Relaxed structures from a DFT study of gaseous TiCl2(NH2)2; name: diamidodichlorotitanium

They can include metastable forms and fragments. An ion may have rearranged or come apart. Learned potentials proposed many of the starting structures.

The neutral form of TiCl2(NH2)2 (2 Cl, 4 H, 2 N and 1 Ti atoms, singlet), relaxed in ωB97X-D3(BJ):
9
pbc="F F F"
Ti 0.114 0.47 -0.362
Cl 2.064 0.86 -1.324
Cl -1.397 2.001 -0.863
N 0.336 0.41 1.478
H 0.675 1.202 2.01
H 0.149 -0.38 2.077
N -0.515 -1.199 -0.849
H 0.07 -1.938 -1.217
H -1.496 -1.424 -0.949

The cation of TiCl2(NH2)2 (2 Cl, 4 H, 2 N and 1 Ti atoms, charge +1, doublet), relaxed in ωB97X-D3(BJ):
9
pbc="F F F"
Ti 0.801 0.111 -0.206
Cl 2.267 0.064 1.347
Cl 1.341 0.064 -2.273
N -0.45 -1.445 0.112
H -0.625 -1.881 1.02
H -1.042 -1.875 -0.601
N -0.509 1.371 0.134
H -0.683 1.795 1.043
H -1.101 1.796 -0.577

The anion of TiCl2(NH2)2 (2 Cl, 4 H, 2 N and 1 Ti atoms, charge -1, doublet), relaxed in ωB97X-D3(BJ):
9
pbc="F F F"
Ti 0.162 0.462 -0.367
Cl 2.303 0.742 -1.303
Cl -1.265 2.21 -1.037
N 0.241 0.433 1.574
H 0.175 1.254 2.163
H 0.542 -0.354 2.134
N -0.535 -1.268 -0.912
H -0.338 -1.713 -1.8
H -1.285 -1.766 -0.451
